Relaxed structures from a DFT study of interstitial H in amorphous Ga-Zn oxide (Ga:Zn = 1:5)

They can include metastable forms and reference structures, such as a clean host or a free molecule. Learned potentials proposed many of the starting structures, and made any amorphous part.

A periodic cell (Ga12HO78Zn60, charge +1), relaxed in HSE06:
151
Lattice="12.4633 0 0 0 12.4633 0 0 0 12.4633" pbc="T T T"
O 7.204 3.25 0.045
O 2.113 4.375 0.075
O 7.256 6.946 0.513
O 6.4 0.002 0.639
O 5.112 9.571 0.839
O 2.945 11.85 0.824
O 0.201 9.162 0.943
Zn 0.44 4.944 0.961
O 3.305 6.821 1.01
O 4.573 2.607 1.063
Zn 2.666 2.797 1.113
O 11.807 3.406 1.148
Zn 11.934 7.335 1.052
Zn 7.417 1.573 1.237
O 10.046 7.898 1.239
Zn 7.168 8.975 1.153
Zn 10.717 9.818 1.172
Zn 9.895 3.812 1.395
Zn 4.828 11.515 1.389
Zn 10.268 0.389 1.539
Ga 4.246 8.232 1.744
Zn 1.63 0.2 1.99
O 12.161 0.58 1.962
O 9.243 1.981 1.963
Zn 6.676 6.106 2.149
Zn 1.461 9.531 2.256
O 0.456 6.315 2.43
O 10.403 11.093 2.595
O 1.844 2.049 2.71
Zn 12.355 2.395 2.718
Zn 5.503 3.173 2.698
Zn 2.391 6.318 2.743
O 9.99 5.133 2.829
O 5.62 7.675 2.8
O 2.863 8.482 2.939
O 7.869 9.348 2.922
H 3.842 1.726 3.026
Zn 9.574 7.027 3.007
O 6.918 1.828 3.144
O 1.321 11.116 3.273
O 4.751 11.431 3.347
O 6.051 4.817 3.369
Zn 12 11.858 3.548
O 4.279 2.025 3.836
Zn 9.512 9.825 3.794
Zn 5.729 0.574 3.877
Zn 8.729 2.08 3.934
O 2.979 5.004 4.02
O 7.904 6.699 4.019
Ga 6.899 8.225 4.008
O 11.155 2.727 4.146
Zn 12.257 6.927 4.248
O 10.711 8.131 4.226
Zn 2.965 11.285 4.259
Ga 10.483 4.416 4.441
Zn 2.451 2.112 4.576
Zn 4.686 5.348 4.82
Zn 7.398 5.01 4.904
Zn 3.191 8.116 4.873
O 1.519 7.121 5.135
Zn 5.44 10.574 5.103
O 8.865 3.789 5.185
O 11.919 0.193 5.35
Zn 1.606 5.017 5.409
O 2.547 0.319 5.46
O 11.675 5.374 5.473
O 4.744 7.158 5.529
O 3.625 9.907 5.491
O 6.704 9.142 5.62
O 8.898 0.985 5.651
O 9.644 10.29 5.695
O 5.819 12.416 5.702
Zn 12.002 2.227 5.807
O 1.346 3.073 5.79
Zn 10.171 12.081 5.779
O 5.961 4.519 6.21
Zn 10.599 8.507 6.164
Zn 0.956 12.285 6.49
Zn 4.108 0.311 6.622
Zn 7.414 0.254 6.752
Zn 9.107 2.662 6.839
Ga 5.804 7.89 6.794
Zn 5.706 2.8 6.85
Zn 1.281 7.255 7.041
Zn 8.27 9.736 7.023
O 10.996 3.035 7.331
O 12.052 8.158 7.341
Zn 3.152 9.94 7.372
O 4.072 2.086 7.451
Zn 2.11 2.587 7.508
Zn 11.797 4.927 7.47
O 1.418 5.316 7.49
O 7.048 6.791 7.53
O 7.327 2.067 7.616
O 1.348 10.881 7.732
O 9.358 8.34 7.774
O 7.3 11.134 7.87
O 0.909 1.164 8.031
O 4.157 11.485 8.018
Zn 6.094 5.266 8.174
O 2.431 8.326 8.207
O 5.232 8.941 8.192
O 4.311 5.835 8.427
Zn 0.656 9.33 8.519
Ga 5.684 10.719 8.634
Ga 2.707 5.149 8.822
Zn 11.786 2.007 8.859
Zn 8.207 7.132 8.961
Zn 10.841 7.706 8.963
Zn 1.855 12.158 9.062
O 11.454 5.807 9.184
Zn 3.964 7.642 9.194
O 2.537 3.388 9.327
O 10.699 0.467 9.379
Zn 3.978 1.943 9.445
Zn 7.097 1.855 9.525
O 8.851 2.814 10.036
O 7.275 5.357 10.017
O 12.394 8.533 10.094
O 3.145 0.438 10.218
O 5.522 2.505 10.351
O 2.318 6.129 10.382
Zn 0.487 6.706 10.399
O 7.876 0.319 10.521
O 12.063 3.076 10.54
O 9.263 7.627 10.493
O 5.643 10.905 10.467
Ga 9.491 1.173 10.564
Zn 11.098 4.765 10.831
Zn 11.483 11.936 10.832
Zn 1.508 3.276 10.945
O 4.762 7.606 10.943
O 0.919 11.459 10.948
Ga 8.128 4.1 11.12
Zn 9.252 9.398 11.13
Zn 6.175 6.354 11.363
Zn 5.264 9.317 11.386
Zn 0.224 9.697 11.559
Ga 6.954 11.634 11.58
Ga 2.279 0.064 11.739
O 10.738 10.372 11.739
O 4.88 4.964 11.816
Ga 5.412 3.229 12.029
Ga 3.267 5.788 11.969
O 12.11 6.089 12.029
O 7.69 9.982 12.029
O 10.508 0.815 12.072
O 9.53 4.836 12.082
O 1.532 1.696 12.237
Zn 12.027 2.01 12.296
Zn 9.155 6.78 12.312

A periodic cell (Ga12HO78Zn60, charge +1), relaxed in r2SCAN:
151
Lattice="12.4633 0 0 0 12.4633 0 0 0 12.4633" pbc="T T T"
O 7.302 3.218 0.124
O 2.248 4.405 0.104
O 7.244 7.085 0.384
O 6.411 0.01 0.602
O 2.971 11.849 0.829
O 3.25 7.032 0.932
O 5.21 9.576 0.897
Zn 0.529 4.923 0.985
O 0.197 9.149 0.961
Zn 11.921 7.32 1.07
Zn 7.291 9.02 1.055
O 4.629 2.566 1.152
Zn 2.739 2.81 1.185
O 10.036 7.874 1.228
Zn 10.71 9.808 1.154
Zn 7.454 1.543 1.266
O 11.896 3.394 1.264
Zn 4.858 11.577 1.398
Zn 9.962 3.787 1.49
Zn 10.278 0.371 1.57
Zn 6.348 5.938 1.614
Ga 4.302 8.285 1.824
Zn 1.671 0.186 2.035
O 12.175 0.607 2.045
O 9.304 1.974 2.1
Zn 1.459 9.523 2.261
O 0.456 6.318 2.45
Zn 2.38 6.43 2.614
O 10.377 11.068 2.584
O 1.967 2.006 2.758
Zn 0.003 2.387 2.834
Zn 5.425 3.037 2.882
O 10.096 5.07 2.931
O 5.55 7.429 2.886
O 7.835 9.32 2.867
O 6.252 4.749 3.05
Zn 9.629 6.955 2.997
O 2.9 8.554 2.994
O 6.895 1.652 3.129
O 1.303 11.101 3.294
O 4.691 11.437 3.353
Zn 11.968 11.802 3.567
O 3.174 5.186 3.792
Zn 9.512 9.731 3.751
Ga 6.961 8.098 3.912
Zn 5.594 0.578 3.974
Zn 8.6 1.946 3.991
O 8.099 6.731 4.209
O 10.774 8.139 4.154
Zn 12.267 6.863 4.272
Zn 2.927 11.256 4.298
Zn 4.947 5.563 4.388
Zn 2.795 2.027 4.48
O 4.674 2.265 4.538
O 11.783 2.977 4.512
Ga 10.567 4.39 4.573
Zn 7.568 4.928 4.59
Zn 3.188 8.094 4.903
Zn 5.462 10.513 5.018
O 8.922 3.623 5.089
H 0.825 3.261 5.228
O 1.515 7.121 5.184
O 11.801 0.021 5.388
Zn 2.131 5.242 5.419
O 2.551 0.308 5.502
O 6.657 9.055 5.523
O 3.637 9.883 5.502
O 1.755 3.311 5.582
O 8.905 0.93 5.735
O 11.379 5.636 5.652
O 4.599 7.017 5.71
O 9.536 10.117 5.674
O 6.044 4.48 5.81
Zn 10.034 11.889 5.774
O 5.8 12.281 5.778
Zn 11.639 1.914 6.126
Zn 10.513 8.256 6.105
Zn 5.526 2.69 6.294
Zn 0.932 12.288 6.507
Zn 4.119 0.305 6.68
Zn 7.374 0.219 6.835
Ga 5.787 7.928 6.763
Zn 8.903 2.714 6.901
Zn 8.24 9.585 7.048
Zn 1.144 7.254 7.09
Zn 2.091 2.581 7.43
O 10.745 3.145 7.425
O 1.43 5.32 7.435
O 11.986 8.252 7.368
Zn 3.186 9.84 7.358
O 4.025 2.112 7.473
O 7.122 2.101 7.519
Zn 11.696 4.983 7.484
Zn 5.679 5.283 7.451
O 0.536 1.488 7.575
O 6.874 6.761 7.628
O 9.286 8.111 7.705
O 1.39 10.959 7.806
O 7.296 11.023 7.885
O 5.112 8.953 8.15
O 4.107 11.467 8.112
O 2.369 8.306 8.228
Zn 0.616 9.403 8.533
O 4.294 5.695 8.588
Ga 5.679 10.672 8.671
Ga 2.612 5.11 8.844
Zn 11.688 2.148 8.931
Zn 8.192 6.923 8.976
Zn 10.813 7.709 8.979
Zn 2.335 11.904 9.11
O 11.527 5.83 9.229
Zn 3.921 7.575 9.157
O 2.405 3.347 9.317
O 10.721 0.506 9.417
Zn 4.016 2.129 9.446
Zn 7.017 2.036 9.464
O 8.834 2.809 10.033
O 12.409 8.571 10.115
O 7.531 5.434 10.205
O 3.169 0.606 10.267
O 7.767 0.369 10.41
O 5.504 2.7 10.44
O 2.347 6.117 10.41
Zn 0.539 6.773 10.437
O 9.338 7.661 10.459
O 5.602 10.819 10.508
Ga 9.426 1.137 10.563
O 12.065 3.099 10.62
Zn 11.572 12.003 10.84
Zn 11.157 4.817 10.89
O 4.7 7.539 10.928
Zn 1.527 3.288 11.026
O 1.001 11.463 10.965
Zn 9.351 9.427 11.086
Ga 8.248 4.079 11.222
Zn 6.223 6.391 11.177
Zn 5.196 9.246 11.453
Ga 6.949 11.647 11.532
Zn 0.273 9.725 11.589
O 10.806 10.431 11.742
Ga 2.286 0.133 11.776
Ga 3.381 5.881 11.982
O 7.818 10.074 11.99
O 10.456 0.841 12.104
O 12.21 6.087 12.065
Ga 5.49 3.287 12.176
O 9.639 4.83 12.202
O 1.516 1.732 12.319
O 5.084 5.121 12.256
Zn 9.146 6.789 12.253
Zn 11.995 2.019 12.368

A periodic cell (Ga12HO78Zn60, charge +1), relaxed in HSE06:
151
Lattice="12.4633 0 0 0 12.4633 0 0 0 12.4633" pbc="T T T"
O 7.278 3.225 0.112
O 2.184 4.368 0.112
O 7.269 7.055 0.434
O 6.419 12.458 0.604
O 2.963 11.843 0.818
O 3.279 6.965 0.919
O 5.204 9.567 0.893
Zn 0.485 4.917 0.994
O 0.215 9.146 0.953
O 4.628 2.58 1.135
Zn 11.94 7.323 1.07
Zn 7.272 9.032 1.075
Zn 2.737 2.783 1.168
O 10.052 7.87 1.235
Zn 10.733 9.795 1.163
Zn 7.437 1.55 1.26
O 11.875 3.378 1.273
Zn 4.853 11.557 1.394
Zn 9.949 3.78 1.495
Zn 10.291 0.372 1.579
Zn 6.566 6.019 1.826
Ga 4.312 8.243 1.777
Zn 1.669 0.189 2.028
O 12.177 0.602 2.063
O 9.291 1.959 2.094
Zn 1.492 9.534 2.238
O 0.461 6.313 2.454
Zn 2.387 6.417 2.614
O 10.396 11.059 2.588
O 1.973 2.003 2.756
Zn 0.013 2.381 2.834
Zn 5.424 3.045 2.86
O 10.095 5.066 2.935
O 5.572 7.482 2.885
O 2.91 8.519 2.947
O 7.848 9.341 2.876
Zn 9.647 6.956 3.005
O 6.885 1.662 3.121
O 6.252 4.743 3.118
O 1.317 11.096 3.281
O 4.694 11.456 3.35
Zn 11.986 11.79 3.571
O 3.176 5.189 3.817
Zn 9.524 9.743 3.763
Ga 6.96 8.145 3.932
Zn 5.584 0.597 3.978
Zn 8.589 1.946 3.984
O 8.053 6.722 4.128
O 10.767 8.138 4.172
Zn 12.27 6.869 4.281
Zn 2.932 11.268 4.294
Zn 2.797 2.046 4.481
O 4.675 2.289 4.536
O 11.79 2.976 4.509
Zn 4.935 5.524 4.457
Ga 10.576 4.383 4.567
Zn 7.568 4.934 4.658
Zn 3.203 8.095 4.865
Zn 5.45 10.53 5.024
O 8.932 3.624 5.087
H 0.82 3.266 5.218
O 1.522 7.133 5.181
O 11.806 0.019 5.389
Zn 2.113 5.249 5.426
O 2.544 0.317 5.488
O 6.661 9.077 5.533
O 3.629 9.883 5.485
O 1.741 3.318 5.579
O 11.389 5.621 5.643
O 8.902 0.923 5.723
O 4.624 7.048 5.683
O 9.541 10.131 5.687
Zn 10.049 11.9 5.792
O 5.789 12.298 5.776
O 6.054 4.492 5.881
Zn 11.661 1.921 6.123
Zn 10.522 8.297 6.127
Zn 5.522 2.695 6.301
Zn 0.937 12.293 6.508
Zn 4.103 0.316 6.67
Zn 7.368 0.228 6.822
Ga 5.782 7.943 6.762
Zn 8.911 2.704 6.887
Zn 1.168 7.258 7.087
Zn 8.245 9.607 7.067
Zn 3.184 9.841 7.344
Zn 2.088 2.606 7.433
O 10.749 3.136 7.423
O 1.424 5.32 7.446
O 11.997 8.238 7.366
O 4.016 2.118 7.464
O 7.133 2.099 7.517
Zn 11.691 4.985 7.483
Zn 5.741 5.3 7.537
O 0.547 1.493 7.573
O 6.891 6.806 7.631
O 9.293 8.141 7.731
O 1.379 10.953 7.795
O 7.285 11.043 7.886
O 5.106 8.985 8.123
O 4.088 11.477 8.096
O 2.374 8.314 8.233
O 4.267 5.736 8.545
Zn 0.622 9.389 8.524
Ga 5.663 10.698 8.656
Ga 2.612 5.128 8.85
Zn 11.681 2.13 8.922
Zn 8.191 6.939 9.004
Zn 10.816 7.712 8.987
Zn 2.324 11.887 9.104
O 11.51 5.826 9.23
Zn 3.937 7.6 9.176
O 2.421 3.366 9.319
O 10.722 0.496 9.422
Zn 4.009 2.11 9.434
Zn 7.051 1.998 9.459
O 8.841 2.806 10.055
O 12.404 8.567 10.108
O 7.519 5.442 10.219
O 3.116 0.616 10.256
O 7.812 0.35 10.419
O 5.52 2.584 10.432
O 2.333 6.124 10.412
Zn 0.518 6.764 10.436
O 9.338 7.669 10.476
O 5.573 10.899 10.48
Ga 9.448 1.143 10.576
O 12.058 3.084 10.615
Zn 11.555 11.978 10.845
Zn 11.149 4.803 10.886
O 4.782 7.614 10.894
Zn 1.518 3.247 11.01
O 0.987 11.445 10.963
Zn 9.306 9.44 11.092
Ga 8.233 4.084 11.222
Zn 6.196 6.369 11.243
Zn 5.289 9.297 11.434
Ga 6.932 11.667 11.516
Zn 0.258 9.713 11.582
O 10.778 10.414 11.749
Ga 2.27 0.11 11.767
O 7.713 10.025 11.934
O 4.982 5.035 12.038
Ga 3.316 5.799 11.982
O 10.473 0.825 12.107
Ga 5.475 3.259 12.131
O 12.191 6.081 12.065
O 9.628 4.818 12.2
O 1.505 1.703 12.319
Zn 9.166 6.784 12.256
Zn 11.994 2.021 12.37

A periodic cell (Ga12HO78Zn60, charge +1), relaxed in r2SCAN:
151
Lattice="12.4633 0 0 0 12.4633 0 0 0 12.4633" pbc="T T T"
O 7.236 3.231 0.078
O 2.148 4.368 0.112
O 7.253 6.972 0.544
O 6.434 0.018 0.591
O 2.886 11.762 0.672
O 0.165 9.18 0.933
O 5.139 9.639 0.902
Zn 0.472 4.949 0.994
O 3.306 6.852 1.025
Zn 2.695 2.772 1.147
Zn 11.916 7.336 1.059
Zn 4.79 11.612 1.147
O 4.597 2.549 1.184
O 11.881 3.382 1.187
Zn 7.197 8.994 1.199
Zn 10.686 9.828 1.185
Zn 7.425 1.595 1.258
O 10.028 7.907 1.254
Zn 9.957 3.802 1.423
Zn 10.257 0.416 1.548
Ga 4.255 8.266 1.757
Zn 1.627 0.136 1.899
O 12.182 0.596 1.898
O 9.266 2.009 1.994
Zn 6.656 6.104 2.156
Zn 1.435 9.497 2.247
O 0.48 6.352 2.432
O 10.387 11.118 2.589
O 1.976 1.934 2.749
Zn 2.417 6.312 2.733
H 3.816 0.5 2.799
Zn 0.02 2.374 2.765
O 10.058 5.156 2.824
O 5.609 7.695 2.842
Zn 5.373 3.119 2.9
Zn 9.579 7.026 3.033
O 2.876 8.534 2.955
O 7.85 9.398 2.971
O 4.31 12.162 3.044
O 6.928 1.818 3.129
O 1.307 11.108 3.244
O 6.068 4.816 3.365
Zn 11.995 11.88 3.516
Zn 9.525 9.83 3.812
Zn 8.715 2.1 3.942
Zn 5.733 0.722 4.048
O 3 4.993 3.985
O 7.915 6.729 4.037
O 11.237 2.735 4.142
Ga 6.886 8.252 4.059
O 10.744 8.141 4.224
Zn 12.295 6.939 4.257
Zn 2.902 11.259 4.308
Ga 10.531 4.412 4.439
Zn 2.714 2.152 4.563
O 4.63 2.353 4.607
Zn 4.702 5.302 4.832
Zn 7.412 5.035 4.92
Zn 3.258 8.053 4.852
O 1.568 7.102 5.139
O 8.89 3.799 5.154
O 11.915 0.197 5.307
Zn 1.625 4.979 5.39
O 3.645 9.882 5.411
O 2.603 0.307 5.497
O 11.729 5.379 5.477
O 4.776 7.12 5.593
O 8.892 1.002 5.66
O 1.416 3.037 5.742
O 9.701 10.28 5.71
O 5.871 12.313 5.691
Zn 12.052 2.239 5.825
O 6.766 9.043 5.756
Zn 10.161 12.097 5.758
Zn 5.442 10.473 5.862
O 5.984 4.544 6.213
Zn 10.655 8.486 6.166
Zn 5.525 2.721 6.384
Zn 0.961 12.305 6.419
Zn 4.139 0.339 6.689
Zn 7.428 0.275 6.806
Zn 9.054 2.698 6.838
Ga 5.918 7.695 6.881
Zn 8.354 9.695 7.05
Zn 1.349 7.228 7.051
O 10.97 3.074 7.309
O 12.111 8.125 7.342
Zn 3.05 9.92 7.31
O 4.074 2.056 7.535
O 7.211 2.124 7.52
Zn 2.134 2.57 7.489
Zn 11.827 4.937 7.467
O 1.472 5.297 7.489
O 7.203 6.581 7.508
O 1.331 10.88 7.685
O 4.436 11.197 7.705
O 9.415 8.292 7.791
O 0.8 1.211 7.947
O 7.369 11.099 7.871
Zn 6.139 5.097 8.148
O 2.501 8.322 8.224
O 5.506 8.739 8.365
O 4.395 5.8 8.497
Zn 0.671 9.32 8.526
Ga 5.819 10.56 8.712
Ga 2.763 5.118 8.829
Zn 11.724 2.079 8.86
Zn 8.24 7.04 8.99
Zn 10.871 7.675 8.972
Zn 1.55 12.225 9.05
O 11.506 5.792 9.199
Zn 4.025 7.619 9.248
O 2.517 3.363 9.345
O 10.673 0.501 9.36
Zn 7.006 1.934 9.427
Zn 3.964 1.93 9.493
O 3.077 0.333 10.04
O 8.8 2.836 9.974
O 7.275 5.33 10.059
O 12.417 8.518 10.096
O 7.829 0.328 10.407
O 2.361 6.116 10.39
Zn 0.534 6.691 10.415
Ga 9.432 1.202 10.525
O 5.486 2.4 10.477
O 9.283 7.563 10.516
O 5.595 10.902 10.492
O 12.052 3.073 10.567
Zn 11.365 11.942 10.84
Zn 11.114 4.775 10.854
O 0.809 11.487 10.88
Zn 1.499 3.313 10.973
O 4.754 7.581 11.043
Ga 8.139 4.082 11.15
Zn 9.224 9.331 11.141
Zn 6.192 6.324 11.381
Zn 5.385 9.27 11.448
Zn 0.179 9.71 11.55
Ga 6.973 11.655 11.525
Ga 2.248 0.054 11.618
O 10.679 10.36 11.74
O 4.913 4.936 11.903
Ga 3.308 5.796 11.993
O 12.139 6.087 12.046
O 7.623 9.937 11.98
O 10.438 0.85 12.066
Ga 5.425 3.192 12.135
O 9.558 4.815 12.11
O 1.565 1.688 12.206
Zn 12.032 1.977 12.32
Zn 9.146 6.749 12.355

A periodic cell (Ga12HO78Zn60, charge +1), relaxed in HSE06:
151
Lattice="12.4633 0 0 0 12.4633 0 0 0 12.4633" pbc="T T T"
O 7.23 3.239 0.073
O 2.143 4.361 0.115
O 7.254 6.974 0.545
O 6.423 0.018 0.585
O 2.878 11.77 0.667
O 0.179 9.172 0.928
O 5.12 9.635 0.9
Zn 0.464 4.945 0.985
O 3.317 6.842 1.017
Zn 2.7 2.762 1.139
Zn 11.922 7.334 1.054
Zn 4.782 11.608 1.146
O 4.602 2.57 1.176
O 11.874 3.38 1.187
Zn 7.189 8.995 1.203
Zn 10.701 9.816 1.185
Zn 7.412 1.601 1.258
O 10.036 7.901 1.256
Zn 9.953 3.798 1.432
Zn 10.267 0.416 1.551
Ga 4.256 8.253 1.752
Zn 1.623 0.136 1.903
O 12.182 0.592 1.915
O 9.259 1.996 1.997
Zn 6.668 6.117 2.173
Zn 1.444 9.494 2.247
O 0.476 6.343 2.429
O 10.4 11.107 2.59
O 1.982 1.931 2.746
Zn 2.41 6.317 2.73
H 3.81 0.497 2.797
Zn 0.021 2.371 2.757
O 10.05 5.149 2.836
O 5.622 7.715 2.831
Zn 5.375 3.119 2.905
O 2.876 8.508 2.945
Zn 9.588 7.024 3.039
O 7.857 9.401 2.973
O 4.3 12.161 3.038
O 6.919 1.81 3.128
O 1.314 11.101 3.242
O 6.072 4.815 3.365
Zn 12.005 11.87 3.522
Zn 9.531 9.835 3.817
Zn 8.7 2.088 3.943
Zn 5.719 0.715 4.043
O 3.005 5.009 3.991
O 7.909 6.731 4.023
O 11.258 2.746 4.147
Ga 6.895 8.259 4.053
O 10.746 8.137 4.23
Zn 12.295 6.924 4.26
Zn 2.903 11.26 4.311
Ga 10.528 4.404 4.441
Zn 2.712 2.143 4.563
O 4.63 2.344 4.607
Zn 4.714 5.314 4.824
Zn 7.414 5.03 4.915
Zn 3.259 8.055 4.854
O 8.889 3.789 5.146
O 1.567 7.103 5.142
O 11.919 0.192 5.313
Zn 1.646 4.98 5.402
O 3.644 9.882 5.411
O 2.6 0.301 5.501
O 11.707 5.382 5.482
O 4.789 7.131 5.583
O 8.893 0.991 5.662
O 1.429 3.038 5.749
O 6.771 9.047 5.745
O 9.707 10.284 5.716
O 5.87 12.309 5.686
Zn 12.062 2.249 5.828
Zn 10.173 12.099 5.78
Zn 5.441 10.47 5.866
O 5.985 4.541 6.211
Zn 10.654 8.488 6.171
Zn 5.521 2.723 6.385
Zn 0.961 12.306 6.431
Zn 4.142 0.335 6.682
Zn 7.42 0.276 6.803
Zn 9.049 2.691 6.827
Ga 5.931 7.703 6.867
Zn 1.342 7.225 7.05
Zn 8.36 9.698 7.05
O 10.967 3.072 7.31
O 12.112 8.133 7.343
Zn 3.053 9.928 7.311
O 4.076 2.046 7.536
O 7.21 2.116 7.526
Zn 2.139 2.56 7.495
Zn 11.816 4.94 7.466
O 1.47 5.298 7.495
O 7.199 6.588 7.509
O 1.338 10.884 7.695
O 4.445 11.196 7.703
O 9.413 8.29 7.795
O 7.371 11.097 7.873
O 0.798 1.211 7.954
Zn 6.124 5.115 8.134
O 2.502 8.323 8.215
O 5.504 8.748 8.339
O 4.378 5.799 8.49
Zn 0.685 9.312 8.519
Ga 5.823 10.559 8.706
Ga 2.754 5.12 8.835
Zn 11.713 2.072 8.858
Zn 8.248 7.028 8.991
Zn 10.876 7.687 8.975
Zn 1.548 12.227 9.059
O 11.497 5.8 9.197
Zn 4.035 7.619 9.23
O 2.522 3.366 9.345
O 10.662 0.499 9.368
Zn 7.016 1.927 9.438
Zn 3.966 1.928 9.493
O 3.074 0.336 10.049
O 8.797 2.833 9.995
O 7.283 5.342 10.072
O 12.427 8.524 10.096
O 7.836 0.324 10.421
O 2.35 6.103 10.396
Zn 0.527 6.696 10.415
Ga 9.432 1.201 10.535
O 5.488 2.406 10.474
O 9.283 7.579 10.519
O 5.604 10.901 10.482
O 12.053 3.077 10.563
Zn 11.356 11.938 10.844
Zn 11.11 4.779 10.851
O 0.804 11.496 10.882
Zn 1.499 3.309 10.968
O 4.76 7.596 11.022
Zn 9.212 9.346 11.143
Ga 8.138 4.088 11.154
Zn 6.179 6.33 11.389
Zn 5.362 9.285 11.451
Zn 0.181 9.714 11.549
Ga 6.967 11.655 11.527
Ga 2.241 0.057 11.618
O 10.683 10.354 11.742
O 4.9 4.935 11.883
Ga 3.296 5.782 11.993
O 12.139 6.084 12.043
O 7.622 9.951 11.992
O 10.445 0.849 12.065
Ga 5.426 3.202 12.125
O 9.555 4.815 12.11
O 1.561 1.686 12.203
Zn 12.028 1.991 12.311
Zn 9.142 6.753 12.349

A periodic cell (Ga12HO78Zn60, charge -1), relaxed in r2SCAN:
151
Lattice="12.4633 0 0 0 12.4633 0 0 0 12.4633" pbc="T T T"
O 7.285 3.266 0.143
O 2.192 4.386 0.154
O 7.292 7.065 0.511
O 6.401 0.023 0.624
O 2.937 11.799 0.783
O 0.223 9.219 0.897
O 5.174 9.587 0.894
Zn 0.473 4.96 0.977
O 3.257 6.937 1.007
Zn 11.956 7.388 1.018
O 4.624 2.552 1.148
Zn 7.254 9.057 1.104
Zn 10.743 9.906 1.109
Zn 2.73 2.784 1.18
O 11.888 3.388 1.153
O 10.068 7.952 1.2
Zn 7.434 1.567 1.288
Zn 9.966 3.769 1.435
Zn 4.835 11.573 1.395
Zn 10.296 0.423 1.535
Ga 4.263 8.278 1.812
Zn 1.702 0.192 2.014
O 12.212 0.599 1.961
Zn 6.618 6.082 1.983
O 9.262 1.994 2.068
Zn 1.469 9.543 2.235
O 0.437 6.371 2.434
O 10.414 11.113 2.589
Zn 0.021 2.411 2.734
Zn 2.367 6.383 2.712
O 1.963 2.01 2.778
O 10.044 5.127 2.831
Zn 5.391 3.041 2.882
Zn 9.62 7.014 2.938
O 5.561 7.579 2.893
O 7.867 9.382 2.905
O 2.865 8.53 3.006
O 6.889 1.703 3.168
O 6.105 4.777 3.191
O 1.314 11.111 3.289
O 4.697 11.44 3.356
Zn 12.004 11.9 3.551
Zn 9.537 9.823 3.782
O 2.988 5.064 3.941
Zn 5.561 0.606 3.97
Zn 8.665 2.008 3.978
O 7.976 6.7 3.991
Ga 6.942 8.198 3.959
O 11.319 2.775 4.168
O 10.717 8.133 4.188
Zn 12.272 6.917 4.285
Zn 2.938 11.23 4.308
O 4.609 2.283 4.544
Ga 10.513 4.398 4.45
Zn 2.7 2.116 4.576
Zn 4.75 5.389 4.604
Zn 7.463 4.963 4.718
Zn 3.188 8.056 4.95
O 8.884 3.725 5.135
Zn 5.441 10.526 5.101
O 1.507 7.096 5.221
O 11.928 0.198 5.36
O 2.601 0.294 5.491
Zn 1.741 5.037 5.463
O 11.582 5.452 5.522
O 3.639 9.857 5.525
O 6.719 9.093 5.589
O 8.917 0.95 5.688
O 4.694 7.054 5.67
O 9.637 10.252 5.703
Zn 12.114 2.253 5.836
O 1.474 3.083 5.783
Zn 10.193 12.041 5.806
O 5.827 12.313 5.766
O 5.97 4.433 5.912
Zn 10.506 8.359 6.123
Zn 5.558 2.605 6.301
Zn 0.982 12.29 6.477
Zn 4.122 0.24 6.72
Zn 7.414 0.259 6.808
Ga 5.892 7.86 6.788
Zn 9.103 2.652 6.851
Zn 8.312 9.715 7.091
Zn 1.251 7.348 7.163
O 11.015 3.068 7.305
O 11.992 8.185 7.319
Zn 3.06 9.845 7.404
O 4.129 2.032 7.527
O 7.24 2.134 7.502
Zn 2.19 2.522 7.507
Zn 11.801 4.96 7.465
O 1.428 5.348 7.505
O 7.048 6.617 7.479
Zn 5.809 5.181 7.625
O 9.292 8.193 7.72
O 1.355 10.841 7.689
O 7.33 11.113 7.906
O 0.912 1.15 8.025
O 4.136 11.344 8.06
O 2.586 8.201 8.208
O 5.466 8.828 8.299
Zn 12.448 9.729 8.419
O 4.379 5.678 8.655
Ga 5.712 10.65 8.66
H 11.116 10.63 8.833
Zn 11.84 2.106 8.87
Ga 2.68 5.122 8.854
Zn 8.161 6.955 8.982
Zn 10.805 7.679 8.991
Zn 1.946 12.11 9.026
O 11.481 5.813 9.194
Zn 4.082 7.583 9.192
O 10.618 0.675 9.317
O 2.517 3.353 9.349
Zn 7.068 2.019 9.427
Zn 4.042 2.002 9.5
O 8.822 2.888 10.031
O 12.43 8.556 10.051
O 3.18 0.463 10.212
O 7.463 5.497 10.239
Zn 11.421 11.662 10.201
O 7.817 0.402 10.449
O 2.329 6.067 10.435
Zn 0.56 6.792 10.385
O 5.552 2.576 10.455
O 9.301 7.673 10.459
O 5.644 10.873 10.498
Ga 9.455 1.234 10.604
O 12.119 3.115 10.566
O 0.907 11.51 10.839
Zn 11.17 4.801 10.866
Zn 1.557 3.308 11.017
O 4.713 7.586 11.017
Zn 9.318 9.438 11.094
Ga 8.209 4.13 11.224
Zn 6.198 6.397 11.353
Zn 5.208 9.315 11.432
Zn 0.247 9.762 11.498
Ga 6.971 11.688 11.544
Ga 2.251 0.076 11.709
O 10.772 10.474 11.686
Ga 3.326 5.83 12.011
O 12.198 6.126 12.029
O 7.794 10.082 12.026
O 10.406 0.944 12.127
O 4.977 5.031 12.065
Ga 5.481 3.261 12.153
O 9.638 4.859 12.168
O 1.56 1.709 12.278
Zn 12.035 1.947 12.275
Zn 9.176 6.81 12.265
